Relaxed crystal structures

YCu2Si (I4/mmm), relaxed in r2SCAN:
{"group": "I4/mmm", "cell": {"a": 5.803, "c": 8.24}, "sites": [["Y", "4e", 0, 0, 0.2938], ["Cu", "8i", 0.2952, 0, 0], ["Si", "4d", 0, 0.5, 0.25]]}

YCu2Si (Pnma), relaxed in r2SCAN:
{"group": "Pnma", "cell": {"a": 7.605, "b": 6.34, "c": 5.348}, "sites": [["Y", "4c", 0.0488, 0.25, 0.1381], ["Cu", "8d", 0.1785, 0.0559, 0.6084], ["Si", "4c", 0.3918, 0.25, 0.8545]]}

YCu2Si (Cmcm), relaxed in r2SCAN:
{"group": "Cmcm", "cell": {"a": 3.922, "b": 17.139, "c": 3.998}, "sites": [["Y", "4c", 0, 0.1084, 0.25], ["Si", "4c", 0, 0.3269, 0.25], ["Cu", "4c", 0, 0.4626, 0.25], ["Cu", "4c", 0, 0.7494, 0.25]]}

YCu2Si (Cmcm), no spin, relaxed in r2SCAN:
{"group": "Cmcm", "cell": {"a": 4.045, "b": 17.11, "c": 3.887}, "sites": [["Y", "4c", 0, 0.103, 0.25], ["Cu", "4c", 0, 0.3302, 0.25], ["Si", "4c", 0, 0.462, 0.25], ["Cu", "4c", 0, 0.7517, 0.25]]}

YCu2Si (P63/mmc), relaxed in r2SCAN:
{"group": "P6_3/mmc", "cell": {"a": 4.048, "c": 9.323}, "sites": [["Y", "2c", "1/3", "2/3", 0.25], ["Si", "2a", 0, 0, 0], ["Cu", "4f", "1/3", "2/3", 0.5643]]}

YCu2Si (P3m1), relaxed in r2SCAN:
{"group": "P3m1", "cell": {"a": 4.075, "c": 84.327}, "sites": [["Y", "1a", 0, 0, 0.0229], ["Y", "1a", 0, 0, 0.0687], ["Y", "1a", 0, 0, 0.1146], ["Y", "1a", 0, 0, 0.1605], ["Y", "1a", 0, 0, 0.2063], ["Y", "1a", 0, 0, 0.2522], ["Y", "1a", 0, 0, 0.298], ["Y", "1a", 0, 0, 0.3439], ["Y", "1a", 0, 0, 0.3897], ["Y", "1a", 0, 0, 0.4356], ["Y", "1a", 0, 0, 0.4815], ["Y", "1a", 0, 0, 0.5273], ["Y", "1a", 0, 0, 0.5732], ["Y", "1a", 0, 0, 0.619], ["Y", "1a", 0, 0, 0.6649], ["Y", "1a", 0, 0, 0.7108], ["Y", "1a", 0, 0, 0.7567], ["Y", "1a", 0, 0, 0.8024], ["Si", "1b", "1/3", "2/3", 0.9981], ["Cu", "1c", "2/3", "1/3", 0.0008], ["Cu", "1b", "1/3", "2/3", 0.0455], ["Si", "1c", "2/3", "1/3", 0.0461], ["Si", "1b", "1/3", "2/3", 0.0919], ["Cu", "1c", "2/3", "1/3", 0.0915], ["Cu", "1b", "1/3", "2/3", 0.1374], ["Si", "1c", "2/3", "1/3", 0.1376], ["Si", "1b", "1/3", "2/3", 0.1834], ["Cu", "1c", "2/3", "1/3", 0.1833], ["Cu", "1b", "1/3", "2/3", 0.2292], ["Si", "1c", "2/3", "1/3", 0.2293], ["Si", "1b", "1/3", "2/3", 0.2751], ["Cu", "1c", "2/3", "1/3", 0.2751], ["Cu", "1b", "1/3", "2/3", 0.321], ["Si", "1c", "2/3", "1/3", 0.321], ["Si", "1b", "1/3", "2/3", 0.3668], ["Cu", "1c", "2/3", "1/3", 0.3668], ["Cu", "1b", "1/3", "2/3", 0.4127], ["Si", "1c", "2/3", "1/3", 0.4127], ["Si", "1b", "1/3", "2/3", 0.4585], ["Cu", "1c", "2/3", "1/3", 0.4585], ["Cu", "1b", "1/3", "2/3", 0.5044], ["Si", "1c", "2/3", "1/3", 0.5044], ["Si", "1b", "1/3", "2/3", 0.5502], ["Cu", "1c", "2/3", "1/3", 0.5502], ["Cu", "1b", "1/3", "2/3", 0.5961], ["Si", "1c", "2/3", "1/3", 0.5961], ["Si", "1b", "1/3", "2/3", 0.6418], ["Cu", "1c", "2/3", "1/3", 0.6421], ["Cu", "1b", "1/3", "2/3", 0.6881], ["Si", "1c", "2/3", "1/3", 0.6875], ["Si", "1b", "1/3", "2/3", 0.7331], ["Cu", "1c", "2/3", "1/3", 0.7344], ["Cu", "1b", "1/3", "2/3", 0.7811], ["Si", "1c", "2/3", "1/3", 0.7786], ["Cu", "1a", 0, 0, 0.8388], ["Cu", "1a", 0, 0, 0.8684], ["Cu", "1a", 0, 0, 0.8977], ["Cu", "1a", 0, 0, 0.9268], ["Cu", "1a", 0, 0, 0.9559], ["Cu", "1a", 0, 0, 0.9859], ["Cu", "1b", "1/3", "2/3", 0.8226], ["Cu", "1b", "1/3", "2/3", 0.8506], ["Cu", "1b", "1/3", "2/3", 0.8791], ["Cu", "1b", "1/3", "2/3", 0.9081], ["Cu", "1b", "1/3", "2/3", 0.9375], ["Cu", "1b", "1/3", "2/3", 0.9679], ["Cu", "1c", "2/3", "1/3", 0.8294], ["Cu", "1c", "2/3", "1/3", 0.8588], ["Cu", "1c", "2/3", "1/3", 0.8878], ["Cu", "1c", "2/3", "1/3", 0.9166], ["Cu", "1c", "2/3", "1/3", 0.945], ["Cu", "1c", "2/3", "1/3", 0.9727]]}

YCuSi (P-6m2), no spin, relaxed in r2SCAN:
{"group": "P-6m2", "cell": {"a": 4.01, "c": 4.056}, "sites": [["Y", "1a", 0, 0, 0], ["Cu", "1d", "1/3", "2/3", 0.5], ["Si", "1f", "2/3", "1/3", 0.5]]}

YCu2Si (Cmcm), relaxed in r2SCAN:
{"group": "Cmcm", "cell": {"a": 4.056, "b": 85.404, "c": 7.783}, "sites": [["Y", "8f", 0, 0.063, 0.0017], ["Y", "8f", 0, 0.6048, -0.0001], ["Y", "8f", 0, 0.1462, 0], ["Y", "8f", 0, 0.6878, -0.0001], ["Y", "8f", 0, 0.2293, 0], ["Cu", "4c", 0, 0.5506, 0.25], ["Cu", "4c", 0, 0.0912, 0.25], ["Cu", "4c", 0, 0.6326, 0.25], ["Cu", "4c", 0, 0.1741, 0.25], ["Cu", "4c", 0, 0.7155, 0.25], ["Cu", "4c", 0, 0.4227, 0.25], ["Cu", "4c", 0, 0.8814, 0.25], ["Cu", "4c", 0, 0.3399, 0.25], ["Cu", "4c", 0, 0.7984, 0.25], ["Cu", "4c", 0, 0.257, 0.25], ["Si", "4c", 0, 0.5777, 0.25], ["Si", "4c", 0, 0.1188, 0.25], ["Si", "4c", 0, 0.6602, 0.25], ["Si", "4c", 0, 0.2016, 0.25], ["Si", "4c", 0, 0.7431, 0.25], ["Si", "4c", 0, 0.4501, 0.25], ["Si", "4c", 0, 0.909, 0.25], ["Si", "4c", 0, 0.3675, 0.25], ["Si", "4c", 0, 0.826, 0.25], ["Si", "4c", 0, 0.2845, 0.25], ["Cu", "4b", 0, 0.5, 0], ["Cu", "4c", 0, 0.0001, 0.25], ["Cu", "8f", 0, 0.017, -0.0015], ["Cu", "4c", 0, 0.5174, 0.25], ["Cu", "4c", 0, 0.4829, 0.25], ["Cu", "8f", 0, 0.5343, -0.0013], ["Cu", "4c", 0, 0.0344, 0.25], ["Cu", "4c", 0, 0.9648, 0.25]]}

YCu2Si (P21/m), relaxed in r2SCAN:
{"group": "P2_1/m", "cell": {"a": 7.974, "b": 4.036, "c": 8.584, "beta": 103.31}, "sites": [["Y", "2e", 0.0544, 0.25, 0.2147], ["Y", "2e", 0.5545, 0.25, 0.2118], ["Cu", "2e", 0.2661, 0.75, 0.0678], ["Si", "2e", 0.3344, 0.75, 0.3449], ["Si", "2e", 0.7659, 0.75, 0.0659], ["Cu", "2e", 0.834, 0.75, 0.3412], ["Cu", "2e", 0.1265, 0.75, 0.4984], ["Cu", "2e", 0.6179, 0.75, 0.5054]]}

YCu2Si (Pmmn), relaxed in r2SCAN:
{"group": "Pmmn", "origin": 2, "cell": {"a": 4.049, "b": 7.86, "c": 16.937}, "sites": [["Y", "4e", 0.25, 0.0004, 0.1044], ["Y", "4e", 0.25, 0.0016, 0.6855], ["Cu", "2a", 0.25, 0.25, 0.2429], ["Cu", "2a", 0.25, 0.25, 0.5439], ["Cu", "2a", 0.25, 0.25, 0.8268], ["Cu", "2b", 0.25, 0.75, 0.3772], ["Cu", "2b", 0.25, 0.75, 0.5441], ["Cu", "2b", 0.25, 0.75, 0.9648], ["Cu", "4e", 0.25, 0.0026, 0.4562], ["Si", "2a", 0.25, 0.25, 0.3796], ["Si", "2a", 0.25, 0.25, 0.9659], ["Si", "2b", 0.25, 0.75, 0.241], ["Si", "2b", 0.25, 0.75, 0.826]]}
